Relaxed structures: I-42d CaGeN2(110) on P42/mnm TiO2(100)

2 cells of CaGeN2(110) on 4 of TiO2(100), with [1-11] along [01-1]; the film is strained by +4.5% and −4.4% in the plane and +0.2% along its normal. The learned potential PET-MAD placed the film on the substrate, for up to three pairs of terminations. DFT then relaxed up to 6 Å on each side of the interface, with the rest of the substrate held and the rest of the film rigid, and the same atoms of each slab alone.

The interface (20 Ca, 20 Ge, 40 N, 64 O and 32 Ti atoms), relaxed in r2SCAN+rVV10:
176
Lattice="2.9574 4.5875 0 -8.8722 4.5875 0 0 0 51.2" pbc="T T F"
O -2.959 1.715 6.779
O -0.002 1.715 6.779
O -5.917 6.302 6.779
O -2.959 6.302 6.779
Ti -1.482 2.211 7.753
Ti -7.397 6.798 7.753
Ti -4.44 6.799 7.753
Ti -1.482 6.798 7.753
O -5.912 3.413 8.535
O -2.955 3.413 8.535
O 0.003 3.413 8.535
O -5.912 8 8.535
O -1.478 1.005 9.122
O -7.393 5.592 9.122
O -4.435 5.592 9.122
O -1.478 5.592 9.122
Ti -5.925 4.555 9.995
Ti -2.967 4.555 9.995
Ti -0.01 4.555 9.995
Ti -5.925 9.142 9.995
O -4.437 3.74 10.89
O -1.479 3.74 10.89
O 1.478 3.74 10.89
O -4.437 8.327 10.89
O 0.001 1.45 11.404
O -5.914 6.037 11.404
O -2.957 6.037 11.404
O 0 6.037 11.404
Ti -4.436 2.294 12.309
Ti -1.479 2.294 12.309
Ti 1.479 2.294 12.309
Ti -4.436 6.881 12.309
O -5.915 3.192 13.207
O -2.957 3.192 13.207
O 0 3.192 13.207
O -5.915 7.779 13.207
O -1.479 0.898 13.704
O -7.394 5.485 13.704
O -4.436 5.485 13.704
O -1.479 5.485 13.704
Ti 0 0 14.602
Ti -5.915 4.588 14.602
Ti -2.957 4.588 14.602
Ti 0 4.588 14.602
O -4.436 3.69 15.5
O -1.479 3.69 15.5
O 1.479 3.689 15.5
O -4.436 8.277 15.5
O 0 1.396 15.998
O -5.915 5.983 15.998
O -2.957 5.983 15.998
O 0 5.983 15.998
Ti -4.436 2.294 16.896
Ti -1.479 2.294 16.896
Ti 1.479 2.294 16.896
Ti -4.436 6.881 16.896
O -5.915 3.192 17.794
O -2.957 3.192 17.794
O 0 3.192 17.794
O -5.915 7.779 17.794
O -1.479 0.898 18.292
O -7.394 5.485 18.292
O -4.436 5.485 18.292
O -1.479 5.485 18.292
Ti 0 0 19.19
Ti -5.915 4.588 19.19
Ti -2.957 4.588 19.19
Ti 0 4.588 19.19
O -4.443 3.686 20.078
O -1.486 3.708 20.076
O 1.49 3.713 20.069
O -4.433 8.316 20.084
O -0.027 1.412 20.635
O -5.912 6.024 20.575
O -2.948 5.98 20.621
O 0.006 5.954 20.66
Ti -4.476 6.853 21.4
Ti 1.389 2.368 21.543
Ti -1.436 6.816 21.45
Ti -1.408 2.284 21.63
O -5.905 3.275 22.334
O -2.971 3.302 22.283
O -0.002 3.269 22.376
O -5.913 7.894 22.39
O -7.387 5.654 22.885
O -4.459 5.713 22.878
O -1.451 1.083 23.126
O -1.468 5.761 23.099
Ti -5.868 4.545 23.591
Ti -2.939 4.573 23.581
Ti -5.899 9.1 23.733
Ti -0.091 4.829 24.276
O -1.682 3.799 24.654
O -4.383 4.129 24.706
O -7.295 4.163 24.73
O 1.628 3.848 24.942
N -0.088 5.527 25.93
Ca -2.992 3.228 26.49
Ge 1.319 4.556 26.691
Ca -6.827 5.245 26.709
N -5.311 7.039 26.82
N -0.209 0.954 27.149
Ge -3.691 6.599 27.215
N -5.086 2.897 27.354
N 0.71 3.64 28.2
N -3.404 5.12 28.219
Ca -1.058 5.429 28.409
Ge -0.383 2.124 28.572
Ge -4.882 4.116 28.744
Ca -5.745 8.118 28.764
N -2.186 2.368 28.891
N -6.614 4.627 29.01
N 0.097 1.413 30.229
N -4.392 3.508 30.375
Ge -2.593 3.168 30.529
Ca -3.294 6.511 30.533
Ca 1.015 4.535 30.608
Ge -7.017 5.507 30.581
N -1.311 4.539 30.822
N -5.662 6.783 30.866
N -2.747 2.22 32.17
N -7.184 4.514 32.17
Ca -0.359 2.066 32.461
Ca -4.795 4.36 32.461
Ge -1.12 5.49 32.469
Ge -5.556 7.784 32.469
N 1.533 3.585 32.776
N -2.903 5.878 32.776
N -0.686 4.731 34.102
N -5.122 7.025 34.102
Ca -2.576 3.211 34.416
Ge 1.097 4.343 34.408
Ca -7.012 5.505 34.416
Ge -3.339 6.637 34.408
N -0.527 1.071 34.709
N -4.963 3.364 34.709
N 0.949 3.367 36.022
N -3.487 5.661 36.022
Ge -0.381 2.05 36.322
Ge -4.817 4.343 36.322
Ca -1.098 5.507 36.313
Ca -5.534 7.8 36.313
N -2.164 2.438 36.628
N -6.6 4.731 36.628
N 0.054 1.291 37.955
N -4.383 3.585 37.955
Ge -2.6 3.196 38.261
Ca 1.121 4.358 38.268
Ge -7.036 5.49 38.261
Ca -3.316 6.652 38.268
N -1.266 4.511 38.561
N -5.702 6.805 38.561
N -2.75 2.216 39.866
N -7.186 4.51 39.866
Ca -0.383 2.107 40.125
Ca -4.819 4.4 40.125
Ge -1.117 5.493 40.18
Ge -5.553 7.786 40.18
N 1.532 3.581 40.45
N -2.904 5.875 40.45
N -0.682 4.749 41.838
N -5.118 7.043 41.838
Ca -2.659 3.26 42.137
Ge 1.105 4.335 42.07
Ca -7.095 5.553 42.137
Ge -3.331 6.629 42.07
N -0.571 1.088 42.331
N -5.007 3.381 42.331
N 1.081 3.243 43.596
N -3.355 5.537 43.596
Ge -0.461 2.257 43.741
Ge -4.897 4.551 43.741
Ca -1.119 5.194 44.243
Ca -5.555 7.488 44.243
N -1.951 2.861 44.411
N -6.387 5.155 44.411

The strained slab of I-42d CaGeN2(110) alone (20 Ca, 20 Ge and 40 N atoms), relaxed in r2SCAN+rVV10:
80
Lattice="2.9574 4.5875 0 -8.8722 4.5875 0 0 0 32" pbc="T T F"
N -0.474 5.168 6.962
N -4.91 7.462 6.962
Ca -2.591 2.901 7.138
Ca -7.027 5.195 7.138
Ge 1.024 4.563 7.622
Ge -3.412 6.857 7.623
N -0.39 0.966 7.763
N -4.826 3.26 7.763
N 0.908 3.408 9.041
N -3.528 5.701 9.041
Ca -1.173 5.556 9.228
Ca -5.609 7.85 9.228
Ge -0.368 2.057 9.29
Ge -4.804 4.351 9.29
N -2.156 2.482 9.518
N -6.592 4.776 9.518
N 0.056 1.304 10.915
N -4.38 3.598 10.915
Ge -2.593 3.211 11.181
Ca 1.101 4.414 11.245
Ge -7.029 5.504 11.181
Ca -3.335 6.708 11.245
N -1.262 4.517 11.498
N -5.698 6.811 11.498
N -2.743 2.232 12.804
N -7.179 4.526 12.804
Ca -0.354 2.078 13.095
Ca -4.79 4.372 13.095
Ge -1.115 5.502 13.104
Ge -5.552 7.796 13.104
N 1.538 3.597 13.411
N -2.898 5.891 13.411
N -0.681 4.744 14.737
N -5.117 7.037 14.737
Ge 1.102 4.355 15.043
Ge -3.335 6.649 15.043
Ca -2.571 3.224 15.051
Ca -7.008 5.517 15.051
N -0.522 1.083 15.343
N -4.958 3.376 15.343
N 0.954 3.379 16.657
N -3.482 5.673 16.657
Ca -1.093 5.519 16.948
Ca -5.529 7.813 16.948
Ge -0.376 2.062 16.956
Ge -4.812 4.355 16.956
N -2.159 2.45 17.263
N -6.595 4.744 17.263
N 0.058 1.303 18.59
N -4.378 3.597 18.59
Ge -2.595 3.208 18.896
Ca 1.125 4.37 18.903
Ge -7.031 5.502 18.896
Ca -3.311 6.664 18.903
N -1.261 4.523 19.196
N -5.697 6.817 19.196
N -2.745 2.228 20.501
N -7.181 4.522 20.501
Ca -0.378 2.119 20.76
Ca -4.814 4.412 20.76
Ge -1.112 5.505 20.815
Ge -5.548 7.798 20.815
N 1.537 3.593 21.084
N -2.899 5.887 21.084
N -0.677 4.761 22.473
N -5.113 7.055 22.473
Ge 1.11 4.347 22.705
Ge -3.326 6.641 22.705
Ca -2.654 3.272 22.772
Ca -7.09 5.566 22.772
N -0.566 1.1 22.966
N -5.002 3.393 22.966
N 1.086 3.255 24.23
N -3.35 5.549 24.23
Ge -0.456 2.269 24.375
Ge -4.892 4.563 24.375
Ca -1.114 5.206 24.878
Ca -5.55 7.5 24.878
N -1.946 2.873 25.046
N -6.382 5.167 25.046
